Relaxed surfaces of ZrZnNi4 (F-43m)

Miller indices refer to the conventional cell with roughly a = 6.7 Å. A slab's termination, or an adsorbate's site, needn't be the most stable one. Unless it was free, the lattice is the bulk crystal's, which may come from another functional.

A (111) slab (16 Ni, 4 Zn and 4 Zr atoms), relaxed in r2SCAN with the first 8 atoms held:
24
Lattice="4.7457 0 0 -2.3728 4.1099 0 0 0 29.0499" pbc="T T F"
Ni 2.373 1.37 11.848
Zr 0 2.74 12.344
Ni 1.177 0.68 13.8
Ni 3.568 0.68 13.8
Ni 2.373 2.75 13.8
Zn 0 2.74 15.25
Ni 0 0 15.723
Zr 2.373 1.37 16.218
Zn 2.373 1.37 7.689
Ni 0 2.74 7.928
Zr 0 0 8.536
Ni 2.373 0.007 9.91
Ni 1.192 2.051 9.91
Ni 3.553 2.051 9.91
Zn 0 0 11.394
Ni 0 1.38 17.666
Ni -1.178 3.42 17.666
Ni 1.178 3.42 17.666
Zn 2.373 1.37 19.116
Ni 0 2.74 19.578
Zr 0 0 20.098
Ni 2.373 0.018 21.45
Ni 1.202 2.046 21.45
Ni 3.544 2.046 21.45

A (111) slab (32 Ni, 8 Zn and 8 Zr atoms), relaxed in r2SCAN with the first 22 atoms held:
48
Lattice="4.7457 0 0 0 8.2197 0 0 0 30.4993" pbc="T T F"
Ni 2.373 1.37 11.848
Ni 0 5.48 11.848
Zr 0 2.74 12.344
Zr 2.373 6.85 12.344
Ni 1.177 0.68 13.8
Ni 3.568 0.68 13.8
Ni 2.373 2.75 13.8
Ni 1.195 4.79 13.8
Ni 3.55 4.79 13.8
Ni 0 6.86 13.8
Zn 0 2.74 15.25
Zn 2.373 6.85 15.25
Ni 0 0 15.723
Ni 2.373 4.11 15.723
Zr 2.373 1.37 16.218
Zr 0 5.48 16.218
Ni 0 1.38 17.675
Ni 1.177 3.42 17.675
Ni 3.568 3.42 17.675
Ni 2.373 5.49 17.675
Ni 1.195 7.53 17.675
Ni 3.55 7.53 17.675
Zn 2.373 1.38 7.692
Ni 0 2.552 7.936
Ni 2.373 7.032 7.963
Zr 0 8.167 8.546
Zr 2.373 4.145 8.553
Ni 1.197 2.061 9.922
Ni 3.549 2.061 9.922
Ni 0 4.117 9.857
Ni 1.187 6.143 9.903
Ni 3.558 6.143 9.903
Ni 2.373 8.215 9.972
Zn 0 0.007 11.396
Zn 2.373 4.102 11.391
Zn 2.373 1.392 19.135
Zn 0 5.442 19.135
Ni 0 2.738 19.593
Ni 2.373 6.855 19.609
Zr 0 8.205 20.002
Zr 2.373 4.104 20.153
Ni 1.179 1.982 21.485
Ni 3.567 1.982 21.485
Ni 0 4.116 21.456
Ni 1.145 6.178 21.493
Ni 3.601 6.178 21.493
Ni 2.373 8.204 21.603
Zn 0 8.201 22.688

A (100) slab (40 Ni, 10 Zn and 10 Zr atoms), relaxed in r2SCAN:
60
Lattice="6.7114 0 0 0 6.7114 0 0 0 31.7785" pbc="T T F"
Zn 5.034 1.678 7.743
Ni 2.623 0.996 8.374
Ni 0.733 2.36 8.374
Ni 5.715 4.089 8.374
Ni 4.352 5.978 8.374
Zr 3.287 3.424 9.234
Zr 0.068 6.643 9.234
Ni 0.819 4.176 9.94
Ni 2.537 5.891 9.94
Ni 4.19 0.834 10.062
Ni 5.877 2.522 10.062
Zn 1.678 1.678 10.846
Zn 5.034 5.034 10.846
Ni 5.885 0.828 11.713
Ni 4.182 2.528 11.713
Ni 2.518 4.192 11.671
Ni 0.838 5.875 11.671
Zr 0.003 3.358 12.551
Zr 3.353 6.709 12.551
Ni 0.844 0.821 13.368
Ni 2.512 2.535 13.368
Ni 4.176 4.199 13.365
Ni 5.891 5.868 13.365
Zn 5.034 1.678 14.208
Zn 1.678 5.034 14.214
Ni 2.53 0.837 15.059
Ni 0.826 2.518 15.059
Ni 5.873 4.183 15.053
Ni 4.194 5.884 15.053
Zr 0.001 0 15.889
Zr 3.355 3.356 15.889
Ni 4.194 0.828 16.725
Ni 5.873 2.528 16.725
Ni 0.826 4.193 16.72
Ni 2.53 5.874 16.72
Zn 1.678 1.678 17.564
Zn 5.034 5.034 17.57
Ni 5.891 0.843 18.414
Ni 4.176 2.513 18.414
Ni 2.512 4.177 18.411
Ni 0.844 5.891 18.411
Zr 3.353 0.002 19.227
Zr 0.003 3.354 19.227
Ni 0.838 0.837 20.107
Ni 2.518 2.519 20.107
Ni 4.182 4.184 20.065
Ni 5.885 5.884 20.065
Zn 5.034 1.678 20.933
Zn 1.678 5.034 20.933
Ni 5.877 4.189 21.716
Ni 4.19 5.878 21.716
Ni 2.537 0.82 21.839
Ni 0.819 2.535 21.839
Zr 0.068 0.068 22.544
Zr 3.287 3.288 22.544
Ni 4.352 0.733 23.405
Ni 5.715 2.622 23.405
Ni 0.733 4.351 23.404
Ni 2.623 5.716 23.404
Zn 5.034 5.034 24.036

A (110) slab (20 Ni, 5 Zn and 5 Zr atoms), relaxed in r2SCAN:
30
Lattice="4.7457 0 0 0 6.7114 0 0 0 26.882" pbc="T T F"
Ni 0 2.775 7.7
Zn 0 5.116 8.68
Ni 1.177 0.826 8.758
Ni 3.568 0.826 8.758
Zr 2.373 3.361 8.802
Ni 2.373 5.811 9.749
Ni 0 2.469 9.943
Zn 2.373 1.644 11.08
Ni 1.179 4.164 11.073
Ni 3.566 4.164 11.073
Zr 0 6.673 11.085
Ni 2.373 5.869 12.235
Ni 0 2.504 12.265
Ni 1.197 0.803 13.441
Ni 3.549 0.803 13.441
Zr 2.373 3.338 13.441
Zn 0 5.001 13.441
Ni 0 2.504 14.617
Ni 2.373 5.869 14.647
Zn 2.373 1.644 15.802
Ni 1.179 4.164 15.809
Ni 3.566 4.164 15.809
Zr 0 6.673 15.797
Ni 0 2.469 16.939
Ni 2.373 5.811 17.133
Ni 1.177 0.826 18.124
Ni 3.568 0.826 18.124
Zr 2.373 3.361 18.08
Zn 0 5.116 18.202
Ni 0 2.775 19.182

A (311) slab (24 Ni, 6 Zn and 6 Zr atoms), relaxed in r2SCAN with the first 12 atoms held:
36
Lattice="4.7457 0 0 -2.3728 7.8698 0 0 0 26.3844" pbc="T T F"
Ni 2.373 0.726 11.547
Zr 0 4.293 12.308
Ni 2.373 2.856 12.551
Ni -1.195 6.794 12.567
Ni 1.195 6.794 12.567
Zn 0 1.431 12.814
Ni 2.373 5.019 13.571
Zr 2.373 0.715 14.331
Ni 1.177 3.217 14.59
Ni 3.568 3.217 14.59
Ni 2.373 7.149 14.575
Zn 0 5.723 14.837
Ni 0 0.005 7.704
Zr 2.373 3.539 8.412
Zn 2.373 0.55 8.514
Ni 0 2.096 8.505
Ni -1.211 6.058 8.562
Ni 1.211 6.058 8.562
Ni 0 4.286 9.476
Zr 0 0.032 10.271
Ni 1.201 2.519 10.54
Ni 3.545 2.519 10.54
Ni 0 6.417 10.525
Zn 2.373 5.048 10.812
Ni 0 1.449 15.619
Zr 2.373 4.997 16.328
Ni 0 3.637 16.583
Ni -1.175 7.492 16.641
Ni 1.175 7.492 16.641
Zn 2.373 2.152 16.85
Ni 0 5.76 17.79
Zr 0 1.446 18.238
Ni 1.24 3.859 18.548
Ni 3.505 3.859 18.548
Ni 2.373 0.2 18.596
Zn 2.373 6.383 18.761

A (331) slab (28 Ni, 7 Zn and 7 Zr atoms), relaxed in r2SCAN with the first 16 atoms held:
42
Lattice="4.7457 0 0 2.3728 10.3429 0 0 0 25.5927" pbc="T T F"
Ni 2.373 0.004 11.147
Ni 3.568 5.165 11.158
Ni 5.923 5.165 11.158
Zn 2.373 2.722 11.734
Ni 2.373 7.085 11.934
Zr 4.746 1.089 12.119
Ni 4.746 3.815 12.686
Ni 3.55 8.976 12.698
Ni 5.941 8.976 12.698
Zn 4.746 6.532 13.274
Ni 2.373 0.553 13.474
Zr 2.373 4.899 13.659
Ni 1.195 2.444 14.238
Ni 3.55 2.444 14.238
Ni 2.373 7.625 14.226
Zn 0 0 14.814
Zr 4.746 0.105 7.773
Ni 4.746 2.963 8.143
Ni 3.56 7.947 8.244
Ni 5.931 7.947 8.244
Zn 4.746 5.526 8.618
Ni 4.746 9.849 8.799
Zr 2.373 3.81 9.085
Ni 2.373 6.433 9.521
Ni 1.194 1.379 9.608
Ni 3.551 1.379 9.608
Zn 2.373 9.22 10.28
Ni 4.746 3.269 10.43
Zr 4.746 7.604 10.608
Ni 4.746 4.398 14.991
Zr 4.746 8.737 15.141
Ni 2.373 1.097 15.737
Ni 3.57 6.272 15.832
Ni 5.921 6.272 15.832
Zr 4.746 2.222 16.635
Zn 2.373 4.081 16.586
Ni 2.373 8.237 16.559
Ni 4.746 4.738 17.274
Ni 3.577 10.107 17.259
Ni 5.915 10.107 17.259
Zn 4.746 7.692 17.629
Ni 2.373 1.911 17.868

A (211) slab (32 Ni, 8 Zn and 8 Zr atoms), relaxed in r2SCAN with the first 18 atoms held:
48
Lattice="4.7457 0 0 0 11.6245 0 0 0 25.2901" pbc="T T F"
Ni 1.177 10.168 10.94
Ni 3.568 10.168 10.94
Zn 0 0.969 11.62
Ni 2.373 2.418 11.61
Zr 0 3.875 11.62
Ni 0 8.245 11.62
Ni 1.195 6.293 12.31
Ni 3.55 6.293 12.31
Zr 2.373 0 12.99
Ni 2.373 4.37 12.99
Zn 2.373 8.718 12.99
Ni 0 10.168 12.98
Ni 1.177 2.418 13.68
Ni 3.568 2.418 13.68
Ni 2.373 6.293 14.35
Ni 0 0.495 14.36
Zn 0 4.844 14.36
Zr 0 7.75 14.36
Ni 0 2.189 7.545
Zn 2.373 0.998 7.689
Zr 2.373 3.847 7.67
Ni 2.373 8.233 7.755
Ni 1.211 6.268 8.242
Ni 3.535 6.268 8.242
Zn 0 8.589 8.645
Ni 0 4.34 8.789
Ni 2.373 10.237 8.796
Zr 0 11.584 8.946
Ni 1.195 2.43 9.58
Ni 3.551 2.43 9.58
Ni 0 6.259 10.233
Ni 2.373 0.496 10.267
Zn 2.373 4.879 10.294
Zr 2.373 7.783 10.258
Ni 1.198 10.151 15.063
Ni 3.547 10.151 15.063
Zn 2.373 0.965 15.704
Ni 0 2.418 15.696
Zr 2.373 3.875 15.756
Ni 2.373 8.243 15.861
Ni 1.145 6.264 16.366
Ni 3.601 6.264 16.366
Zr 0 -0.001 16.951
Ni 0 4.29 17.039
Zn 0 8.666 16.986
Ni 2.373 10.336 17.094
Ni 1.221 2.256 17.661
Ni 3.525 2.256 17.661

A (210) slab (28 Ni, 7 Zn and 7 Zr atoms), relaxed in r2SCAN with the first 15 atoms held:
42
Lattice="6.7114 0 0 -3.3557 7.5036 0 0 0 25.1383" pbc="T T F"
Ni 0.833 3.374 10.868
Ni 2.523 7.12 10.879
Zr 0 6.003 11.252
Ni 4.188 1.128 11.635
Ni 2.523 4.886 11.624
Zn -1.678 3.752 12.002
Ni 2.523 2.618 12.38
Ni -2.523 6.375 12.369
Zr 0 1.501 12.752
Ni 2.523 0.384 13.125
Ni 0.833 4.13 13.136
Zn 1.678 6.753 13.503
Ni 4.188 1.873 13.87
Ni -0.833 5.619 13.881
Zr 3.356 4.502 14.253
Zn 5.043 2.347 7.752
Ni 2.633 1.264 8.003
Ni 3.899 4.726 8.025
Zr 3.336 7.453 8.415
Ni 0.816 2.552 8.619
Ni -0.905 6.453 8.655
Zn 1.506 5.173 8.876
Ni 4.265 0.284 9.268
Ni -0.824 4.149 9.314
Zr 3.295 3.022 9.82
Ni -0.841 1.899 10.13
Ni -2.507 5.629 10.153
Zn 1.687 0.755 10.514
Ni -0.822 3.367 14.603
Ni -2.568 7.109 14.636
Zn 1.688 2.232 14.966
Ni 0.836 4.875 15.338
Ni 5.877 1.109 15.442
Zr -0.001 7.499 15.737
Ni 4.188 2.734 16.177
Ni 2.477 6.361 16.172
Zn -1.869 5.306 16.642
Ni 0.909 0.274 16.848
Ni 2.459 4.133 16.838
Zr -0.074 3.007 17.06
Ni 2.387 1.889 17.395
Ni 0.489 5.557 17.498
